Relaxed structures: P63/mmc Hf(0001) on Pm-3m YMg(100)

5 cells of Hf(0001) on 3 of YMg(100), with [1-100] along [011]; the film is strained by +1.4% and −2.5% in the plane and +0.1% along its normal. The learned potential PET-MAD placed the film on the substrate, for up to three pairs of terminations. DFT then relaxed up to 6 Å on each side of the interface, with the rest of the substrate held and the rest of the film rigid, and the same atoms of each slab alone.

The interface (Hf25Mg12Y12), relaxed in r2SCAN+rVV10:
49
Lattice="3.8025 3.8025 0 -7.6049 3.8025 0 0 0 40.32" pbc="T T F"
Mg -1.902 1.901 7.126
Mg 1.901 1.901 7.126
Mg -1.902 5.703 7.126
Y -3.805 3.802 9.069
Y -0.002 3.802 9.069
Y 3.8 3.802 9.069
Mg -1.9 1.901 10.98
Mg -5.702 5.703 10.98
Mg -1.9 5.703 10.98
Y 0 0 12.854
Y -3.803 3.803 12.854
Y 0 3.803 12.854
Mg -1.901 1.901 14.755
Mg 1.901 1.901 14.755
Mg -1.901 5.704 14.755
Y 0.006 0.008 16.65
Y -3.801 3.814 16.643
Y 0.013 3.807 16.641
Mg -1.905 1.941 18.473
Mg -5.696 5.707 18.477
Mg -1.871 5.702 18.475
Y 0.012 0.024 20.41
Y 0.096 3.788 20.446
Y -3.822 3.897 20.454
Hf 1.536 1.603 22.939
Hf 2.154 4.613 23.132
Hf -3.073 6.015 23.15
Hf -0.866 3.761 23.346
Hf -3.925 3.009 23.362
Hf 0.155 0.219 25.606
Hf 0.936 3.205 25.624
Hf -4.467 4.803 25.635
Hf -2.167 2.419 25.681
Hf -1.451 5.497 25.688
Hf 1.427 1.5 28.181
Hf -3.896 3.021 28.181
Hf -0.854 3.782 28.181
Hf 2.188 4.542 28.181
Hf -3.136 6.063 28.181
Hf 0.118 0.192 30.746
Hf -2.164 2.474 30.746
Hf 0.878 3.234 30.746
Hf -4.445 4.755 30.746
Hf -1.403 5.516 30.746
Hf 1.419 1.492 33.169
Hf -3.905 3.013 33.169
Hf -0.863 3.773 33.169
Hf 2.179 4.534 33.169
Hf -3.144 6.055 33.169

The strained slab of P63/mmc Hf(0001) alone (Hf25), relaxed in r2SCAN+rVV10:
25
Lattice="3.8025 3.8025 0 -7.6049 3.8025 0 0 0 23.04" pbc="T T F"
Hf 1.444 1.508 6.566
Hf -3.88 3.028 6.565
Hf -0.838 3.789 6.566
Hf 2.204 4.55 6.565
Hf -3.119 6.071 6.565
Hf 0.126 0.193 8.942
Hf -2.155 2.475 8.942
Hf 0.887 3.236 8.942
Hf -4.436 4.756 8.941
Hf -1.395 5.517 8.942
Hf 1.456 1.518 11.519
Hf -3.868 3.039 11.519
Hf -0.826 3.799 11.519
Hf 2.216 4.56 11.519
Hf -3.107 6.081 11.519
Hf 0.146 0.21 14.084
Hf -2.135 2.491 14.084
Hf 0.907 3.252 14.084
Hf -4.417 4.773 14.084
Hf -1.375 5.533 14.084
Hf 1.447 1.51 16.506
Hf -3.876 3.031 16.506
Hf -0.834 3.791 16.506
Hf 2.208 4.552 16.506
Hf -3.116 6.073 16.506

The interface (Hf25Mg12Y12), relaxed in r2SCAN+rVV10:
49
Lattice="3.8025 3.8025 0 -7.6049 3.8025 0 0 0 38.4" pbc="T T F"
Y -0.003 0.002 6.508
Y -3.805 3.804 6.508
Y -0.003 3.804 6.508
Mg -1.902 1.904 8.335
Mg 1.901 1.904 8.335
Mg -1.902 5.707 8.335
Y -0.004 0.003 10.231
Y -3.807 3.805 10.231
Y -0.004 3.805 10.231
Mg -1.901 1.901 12.124
Mg 1.901 1.901 12.124
Mg -1.901 5.704 12.124
Y 0 0 14.025
Y -3.803 3.803 14.025
Y 0 3.803 14.025
Mg -1.951 1.85 15.905
Mg -5.654 5.749 15.903
Mg -1.908 5.692 15.906
Y 0.079 0.092 17.747
Y -0.075 3.705 17.742
Y -3.812 3.782 17.721
Mg -2.139 1.703 19.524
Mg -1.922 5.661 19.503
Mg -5.459 5.906 19.53
Hf -1.028 3.18 21.844
Hf -4.115 2.389 21.943
Hf -6.512 4.523 21.901
Hf 1.945 3.846 22.031
Hf -3.45 5.371 22.014
Hf -2.406 1.833 24.376
Hf 0.602 2.509 24.366
Hf -4.753 4.064 24.395
Hf -1.626 4.805 24.368
Hf -3.929 7.104 24.444
Hf -4.155 2.344 26.939
Hf -1.113 3.104 26.939
Hf 1.929 3.865 26.939
Hf -6.436 4.625 26.939
Hf -3.395 5.386 26.939
Hf -2.422 1.796 29.504
Hf 0.62 2.556 29.504
Hf -4.704 4.077 29.504
Hf -1.662 4.838 29.504
Hf -3.943 7.119 29.504
Hf -4.163 2.335 31.927
Hf -1.122 3.096 31.927
Hf 1.92 3.856 31.927
Hf -6.445 4.617 31.927
Hf -3.403 5.377 31.927
